Relaxed structures from a DFT study of CHCH(O)CHCHC adsorbed on W(110)

They can include metastable forms and reference structures, such as a clean host or a free molecule. Learned potentials proposed many of the starting structures, and made any amorphous part.

A slab (C5H4OW64), relaxed in rev-vdW-DF2 with the first 32 atoms held:
74
Lattice="10.9878 0 0 -3.6626 10.3594 0 0 0 25" pbc="T T F"
W 0 0 6
W 2.747 0 6
W 5.494 0 6
W 8.241 0 6
W -0.916 2.59 6
W 1.831 2.59 6
W 4.578 2.59 6
W 7.325 2.59 6
W -1.831 5.18 6
W 0.916 5.18 6
W 3.663 5.18 6
W 6.41 5.18 6
W -2.747 7.769 6
W 0 7.769 6
W 2.747 7.769 6
W 5.494 7.769 6
W 0.916 1.295 8.243
W 3.663 1.295 8.243
W 6.41 1.295 8.243
W 9.156 1.295 8.243
W 0 3.885 8.243
W 2.747 3.885 8.243
W 5.494 3.885 8.243
W 8.241 3.885 8.243
W -0.916 6.475 8.243
W 1.831 6.475 8.243
W 4.578 6.475 8.243
W 7.325 6.475 8.243
W -1.831 9.064 8.243
W 0.916 9.064 8.243
W 3.663 9.064 8.243
W 6.41 9.064 8.243
W 5.512 0.016 10.446
W -0.895 2.578 10.496
W 1.842 2.588 10.513
W 4.585 2.612 10.466
W 7.332 2.594 10.48
W 0.907 5.186 10.518
W 3.644 5.191 10.498
W 6.402 5.18 10.493
W 9.151 5.154 10.462
W 8.237 7.738 10.475
W -0.016 7.773 10.506
W 2.724 7.78 10.507
W 5.482 7.763 10.484
W -3.657 10.349 10.482
W -0.921 10.353 10.528
W 4.582 10.357 10.471
W 6.461 1.316 12.613
W 9.173 1.278 12.65
W 5.512 3.902 12.632
W 8.255 3.898 12.645
W 7.319 6.478 12.631
W 6.358 9.044 12.614
W 3.788 1.339 12.652
W -0.046 3.908 12.659
W 2.736 3.853 12.718
W 1.855 6.431 12.687
W 4.55 6.464 12.662
W -1.881 9.011 12.714
W 3.654 9.078 12.66
W 0.85 1.242 12.778
W -0.909 6.504 12.757
W 0.974 9.17 12.761
C -0.413 8.002 14.063
C 2.406 2.098 14.16
O -2.227 10.324 14.359
C 0.216 10.347 14.732
C 2.524 0.721 14.915
H 2.341 2.947 14.879
C 0.336 8.881 14.897
H 4.646 0.513 15.318
H 1.035 8.506 15.653
H 2.333 0.853 15.997

A slab (C5H4OW64), relaxed in rev-vdW-DF2 with the first 32 atoms held:
74
Lattice="10.9878 0 0 -3.6626 10.3594 0 0 0 25" pbc="T T F"
W 0 0 6
W 2.747 0 6
W 5.494 0 6
W 8.241 0 6
W -0.916 2.59 6
W 1.831 2.59 6
W 4.578 2.59 6
W 7.325 2.59 6
W -1.831 5.18 6
W 0.916 5.18 6
W 3.663 5.18 6
W 6.41 5.18 6
W -2.747 7.769 6
W 0 7.769 6
W 2.747 7.769 6
W 5.494 7.769 6
W 0.916 1.295 8.243
W 3.663 1.295 8.243
W 6.41 1.295 8.243
W 9.156 1.295 8.243
W 0 3.885 8.243
W 2.747 3.885 8.243
W 5.494 3.885 8.243
W 8.241 3.885 8.243
W -0.916 6.475 8.243
W 1.831 6.475 8.243
W 4.578 6.475 8.243
W 7.325 6.475 8.243
W -1.831 9.064 8.243
W 0.916 9.064 8.243
W 3.663 9.064 8.243
W 6.41 9.064 8.243
W 8.235 0.011 10.534
W 10.976 0.014 10.498
W -0.918 2.594 10.482
W 1.832 2.585 10.493
W 4.577 2.595 10.476
W 7.348 2.589 10.489
W 0.917 5.175 10.493
W 3.658 5.186 10.477
W 6.41 5.182 10.472
W 9.155 5.179 10.493
W -0.004 7.75 10.469
W -2.739 7.769 10.471
W 2.731 7.764 10.48
W 5.489 7.78 10.486
W -0.904 10.353 10.493
W 1.834 10.357 10.512
W 5.489 3.907 12.624
W 8.254 3.928 12.627
W -0.894 6.488 12.641
W 1.833 6.476 12.648
W 4.573 6.453 12.637
W 7.326 6.475 12.644
W -1.825 9.071 12.625
W 0.929 1.295 12.652
W 3.631 1.334 12.743
W 6.379 1.378 12.708
W -0.012 3.87 12.651
W 2.742 3.9 12.654
W 6.461 9.01 12.666
W 0.938 9.074 12.716
W 9.161 1.303 12.797
W 3.69 8.944 12.794
C 4.894 0.434 14.054
C 5.413 9.967 14.229
O 7.63 1.398 14.367
H 6.145 9.379 14.846
C 3.16 9.476 14.928
C 1.727 9.81 14.924
C 7.923 0.161 15.058
H 3.406 8.62 15.575
H 1.074 9.366 15.691
H 8.203 0.434 16.094

A slab (C5H4OW64), relaxed in rev-vdW-DF2 with the first 32 atoms held:
74
Lattice="10.9878 0 0 -3.6626 10.3594 0 0 0 25" pbc="T T F"
W 0 0 6
W 2.747 0 6
W 5.494 0 6
W 8.241 0 6
W -0.916 2.59 6
W 1.831 2.59 6
W 4.578 2.59 6
W 7.325 2.59 6
W -1.831 5.18 6
W 0.916 5.18 6
W 3.663 5.18 6
W 6.41 5.18 6
W -2.747 7.769 6
W 0 7.769 6
W 2.747 7.769 6
W 5.494 7.769 6
W 0.916 1.295 8.243
W 3.663 1.295 8.243
W 6.41 1.295 8.243
W 9.156 1.295 8.243
W 0 3.885 8.243
W 2.747 3.885 8.243
W 5.494 3.885 8.243
W 8.241 3.885 8.243
W -0.916 6.475 8.243
W 1.831 6.475 8.243
W 4.578 6.475 8.243
W 7.325 6.475 8.243
W -1.831 9.064 8.243
W 0.916 9.064 8.243
W 3.663 9.064 8.243
W 6.41 9.064 8.243
W 5.485 0.006 10.496
W 8.223 0.013 10.498
W -0.907 2.584 10.501
W 1.844 2.575 10.524
W 4.582 2.595 10.494
W 7.316 2.6 10.503
W -1.818 5.177 10.484
W 0.942 5.164 10.499
W 3.695 5.187 10.47
W 6.432 5.207 10.452
W -2.741 7.769 10.496
W 0.004 7.756 10.477
W 2.748 7.766 10.489
W 5.492 7.783 10.494
W -0.937 10.339 10.476
W 7.314 10.357 10.483
W 1.844 6.456 12.645
W 4.572 6.467 12.64
W 7.314 6.459 12.639
W -1.835 9.018 12.631
W 0.93 9.012 12.643
W 6.401 9.069 12.644
W 3.655 1.159 12.718
W 0.881 1.298 12.726
W 6.348 1.326 12.727
W 9.129 1.293 12.652
W -0.02 3.896 12.688
W 2.809 3.878 12.728
W 5.535 3.932 12.685
W 8.256 3.877 12.655
W -0.894 6.453 12.653
W 3.651 9.092 12.656
C 4.556 2.629 13.973
C 1.403 3.049 14.176
O 2.256 0.859 14.303
H 0.689 3.739 14.73
C 1.935 2.007 15.185
C 4.339 2.613 15.415
H 1.124 1.663 15.848
C 3.139 2.372 15.992
H 5.203 2.811 16.06
H 3.037 2.376 17.079

A slab (C5H4OW64), relaxed in rev-vdW-DF2 with the first 32 atoms held:
74
Lattice="10.9878 0 0 -3.6626 10.3594 0 0 0 25" pbc="T T F"
W 0 0 6
W 2.747 0 6
W 5.494 0 6
W 8.241 0 6
W -0.916 2.59 6
W 1.831 2.59 6
W 4.578 2.59 6
W 7.325 2.59 6
W -1.831 5.18 6
W 0.916 5.18 6
W 3.663 5.18 6
W 6.41 5.18 6
W -2.747 7.769 6
W 0 7.769 6
W 2.747 7.769 6
W 5.494 7.769 6
W 0.916 1.295 8.243
W 3.663 1.295 8.243
W 6.41 1.295 8.243
W 9.156 1.295 8.243
W 0 3.885 8.243
W 2.747 3.885 8.243
W 5.494 3.885 8.243
W 8.241 3.885 8.243
W -0.916 6.475 8.243
W 1.831 6.475 8.243
W 4.578 6.475 8.243
W 7.325 6.475 8.243
W -1.831 9.064 8.243
W 0.916 9.064 8.243
W 3.663 9.064 8.243
W 6.41 9.064 8.243
W 0.002 0.003 10.483
W 2.753 0.009 10.486
W 8.252 0.001 10.478
W -0.913 2.584 10.49
W 1.843 2.589 10.482
W 4.577 2.585 10.489
W 7.328 2.588 10.494
W -1.829 5.171 10.475
W 0.903 5.173 10.474
W 3.67 5.181 10.497
W 6.411 5.187 10.494
W -2.727 7.757 10.506
W 0 7.784 10.509
W 2.767 7.78 10.509
W 5.504 7.777 10.482
W 1.853 10.358 10.485
W 6.42 1.278 12.636
W -0.01 3.848 12.632
W 8.263 3.891 12.648
W 1.833 6.357 12.631
W 7.343 6.472 12.647
W 0.92 1.324 12.659
W 3.669 1.314 12.651
W 9.149 1.266 12.651
W 2.765 3.877 12.696
W 5.536 3.851 12.652
W 4.642 6.425 12.744
W 3.671 9.02 12.723
W 6.389 9.043 12.651
W 0.865 9.092 12.724
W -1.899 9.15 12.718
W -0.842 6.489 12.792
O 2.235 8.199 14.092
C -0.644 8.3 14.06
C 3.218 5.957 14.28
C 0.721 6.37 14.764
C 2.17 6.943 14.883
C -0.47 7.195 14.925
H 3.377 5.122 14.99
H 0.701 5.417 15.31
H -1.215 6.926 15.682
H 2.402 7.209 15.93

A slab (C5H4OW64), relaxed in rev-vdW-DF2 with the first 32 atoms held:
74
Lattice="10.9878 0 0 -3.6626 10.3594 0 0 0 25" pbc="T T F"
W 0 0 6
W 2.747 0 6
W 5.494 0 6
W 8.241 0 6
W -0.916 2.59 6
W 1.831 2.59 6
W 4.578 2.59 6
W 7.325 2.59 6
W -1.831 5.18 6
W 0.916 5.18 6
W 3.663 5.18 6
W 6.41 5.18 6
W -2.747 7.769 6
W 0 7.769 6
W 2.747 7.769 6
W 5.494 7.769 6
W 0.916 1.295 8.243
W 3.663 1.295 8.243
W 6.41 1.295 8.243
W 9.156 1.295 8.243
W 0 3.885 8.243
W 2.747 3.885 8.243
W 5.494 3.885 8.243
W 8.241 3.885 8.243
W -0.916 6.475 8.243
W 1.831 6.475 8.243
W 4.578 6.475 8.243
W 7.325 6.475 8.243
W -1.831 9.064 8.243
W 0.916 9.064 8.243
W 3.663 9.064 8.243
W 6.41 9.064 8.243
W 0.899 5.16 10.447
W 5.487 0.016 10.526
W 8.236 0.023 10.483
W -0.91 2.585 10.493
W 1.846 2.578 10.496
W 4.586 2.594 10.482
W 7.333 2.599 10.483
W 3.651 5.19 10.489
W 6.403 5.196 10.495
W 9.145 5.179 10.487
W -0.01 7.749 10.467
W 2.753 7.772 10.493
W 5.495 7.784 10.497
W 8.23 7.777 10.483
W -0.906 10.349 10.517
W -3.657 10.358 10.498
W 9.14 1.311 12.648
W 0.008 3.896 12.637
W 2.765 3.882 12.635
W 5.487 3.94 12.629
W 8.235 3.886 12.648
W -0.956 6.458 12.618
W 0.885 1.339 12.658
W 6.433 1.333 12.71
W 1.812 6.464 12.672
W 7.33 6.499 12.664
W 0.873 8.93 12.696
W -1.813 9.073 12.707
W 3.679 9.101 12.679
W 6.436 9.082 12.652
W 3.668 1.383 12.781
W 4.603 6.482 12.77
C 3.255 7.296 14.026
C -0.339 10.015 14.18
O 5.065 1.253 14.383
C 2.13 9.332 14.522
C 2.054 7.846 14.636
H 3.107 9.734 14.886
H -1.164 9.826 14.9
C 1.01 10.309 14.908
H 1.526 7.359 15.47
H 4.542 0.041 16.003
